Relaxed structures from a DFT study of a free-standing 3.07 nm thick (111) film of CoSi2 (Fm-3m); 30 atomic layers, both faces Si-terminated and cut 0.77 Å above the next Co layer, with 8.2 O atoms/nm² adsorbed in an ordered layer on the top face

They can include metastable forms, forms that only their symmetry keeps from distorting, and reference structures, such as a clean host or a free molecule. Many lattices were held, and may come from another functional.

A film (10 Co, 1 O and 20 Si atoms), relaxed in PBEsol:
31
Lattice="3.757 0 0 1.8785 3.2536 0 0 0 44.1" pbc="T T F"
Si 3.764 2.173 7.617
Co 1.886 1.088 8.265
Si 0.007 0.003 9.024
Si 1.881 1.088 10.554
Co 0.003 0.003 11.329
Si 3.76 2.172 12.072
Si 3.757 0.004 13.631
Co 3.757 2.173 14.38
Si 1.879 1.088 15.14
Si 3.753 2.174 16.68
Co 1.875 1.089 17.442
Si 3.753 0.005 18.215
Si 1.87 1.095 19.744
Co 3.748 0.01 20.518
Si 3.748 2.179 21.279
Si 3.737 0.014 22.821
Co 3.735 2.184 23.581
Si 1.855 1.101 24.35
Si 3.722 2.194 25.884
Co 1.843 1.111 26.652
Si 3.719 0.028 27.42
Si 1.815 1.132 28.954
Co 3.691 0.049 29.721
Si 3.691 2.219 30.479
Si 3.68 0.06 32.029
Co 3.682 2.228 32.779
Si 1.81 1.139 33.6
Si 3.716 2.204 35.059
Co 1.763 1.162 35.893
Si 3.686 0.051 36.659
O 2.581 0.693 37.647

A film (10 Co, 1 O and 20 Si atoms), relaxed in PBEsol:
31
Lattice="3.757 0 0 1.8785 3.2536 0 0 0 44.1" pbc="T T F"
Si 3.759 2.174 7.633
Co 1.88 1.089 8.282
Si 3.758 0.004 9.043
Si 1.879 1.089 10.573
Co 3.757 0.005 11.35
Si 3.757 2.174 12.093
Si 3.754 0.005 13.652
Co 3.753 2.174 14.402
Si 1.874 1.09 15.161
Si 3.75 2.175 16.702
Co 1.87 1.091 17.463
Si 3.749 0.006 18.237
Si 1.868 1.092 19.765
Co 3.746 0.007 20.538
Si 3.743 2.175 21.298
Si 3.734 0.002 22.841
Co 3.733 2.171 23.599
Si 1.852 1.085 24.366
Si 3.708 2.157 25.901
Co 1.826 1.07 26.668
Si 5.581 3.238 27.434
Si 1.808 1.058 28.968
Co 5.563 3.226 29.735
Si 3.682 2.14 30.49
Si 5.548 3.219 32.04
Co 3.664 2.131 32.79
Si 1.778 1.042 33.608
Si 3.618 2.104 35.069
Co 1.812 1.062 35.901
Si 5.524 3.205 36.665
O 0.993 0.588 37.655

A film (10 Co, 1 O and 20 Si atoms), relaxed in PBEsol:
31
Lattice="3.757 0 0 1.8785 3.2536 0 0 0 44.1" pbc="T T F"
Si 3.758 2.173 7.609
Co 1.879 1.088 8.257
Si 3.757 0.003 9.016
Si 1.878 1.089 10.547
Co 3.756 0.004 11.322
Si 3.756 2.174 12.064
Si 3.755 0.005 13.624
Co 3.754 2.174 14.373
Si 1.875 1.089 15.131
Si 3.755 2.17 16.672
Co 1.876 1.085 17.431
Si 3.755 0 18.203
Si 1.882 1.078 19.732
Co 1.882 3.246 20.503
Si 3.761 2.159 21.262
Si 1.889 3.227 22.806
Co 3.769 2.141 23.563
Si 1.892 1.054 24.329
Si 3.771 2.116 25.864
Co 1.892 1.029 26.63
Si 1.893 3.197 27.395
Si 1.896 1.014 28.93
Co 1.896 3.181 29.695
Si 3.774 2.094 30.449
Si 1.894 3.159 32.001
Co 3.769 2.071 32.749
Si 1.885 0.982 33.567
Si 3.73 2.048 35.027
Co 1.925 1.004 35.86
Si 1.88 3.15 36.623
O 1.105 0.537 37.613

A film (10 Co, 1 O and 20 Si atoms), relaxed in PBEsol:
31
Lattice="3.757 0 0 1.8785 3.2536 0 0 0 44.1" pbc="T T F"
Si 3.76 2.172 7.626
Co 1.882 1.088 8.274
Si 0.003 0.004 9.034
Si 1.882 1.089 10.564
Co 0.003 0.005 11.339
Si 3.76 2.174 12.082
Si 3.76 0.007 13.641
Co 3.76 2.177 14.389
Si 1.882 1.093 15.148
Si 3.76 2.178 16.689
Co 1.882 1.094 17.45
Si 3.76 0.01 18.222
Si 1.882 1.093 19.75
Co 3.76 0.009 20.522
Si 3.76 2.179 21.282
Si 3.76 0.011 22.825
Co 3.76 2.18 23.584
Si 1.882 1.096 24.351
Si 3.76 2.193 25.886
Co 1.882 1.111 26.653
Si 3.76 0.027 27.419
Si 1.882 1.121 28.954
Co 3.76 0.038 29.72
Si 3.76 2.209 30.476
Si 3.76 0.049 32.027
Co 3.76 2.223 32.775
Si 1.882 1.147 33.594
Si 3.76 2.273 35.054
Co 1.882 1.103 35.888
Si 3.76 0.07 36.652
O 1.882 2.047 37.641

A film (10 Co, 1 O and 20 Si atoms), relaxed in r2SCAN:
31
Lattice="3.757 0 0 1.8785 3.2536 0 0 0 44.1" pbc="T T F"
Si 3.76 2.173 7.609
Co 1.882 1.089 8.263
Si 0.003 0.004 9.032
Si 1.882 1.089 10.55
Co 0.003 0.005 11.334
Si 3.76 2.174 12.09
Si 3.76 0.008 13.638
Co 3.76 2.177 14.392
Si 1.882 1.093 15.153
Si 3.76 2.179 16.694
Co 1.882 1.095 17.454
Si 3.76 0.011 18.226
Si 1.882 1.096 19.755
Co 3.76 0.012 20.526
Si 3.76 2.182 21.284
Si 3.76 0.017 22.826
Co 3.76 2.187 23.586
Si 1.882 1.103 24.352
Si 3.76 2.193 25.887
Co 1.882 1.11 26.653
Si 3.76 0.026 27.422
Si 1.882 1.115 28.954
Co 3.76 0.032 29.721
Si 3.76 2.203 30.479
Si 3.76 0.038 32.025
Co 3.76 2.209 32.78
Si 1.882 1.134 33.594
Si 3.76 2.276 35.057
Co 1.882 1.108 35.886
Si 3.76 0.061 36.643
O 1.882 2.071 37.649
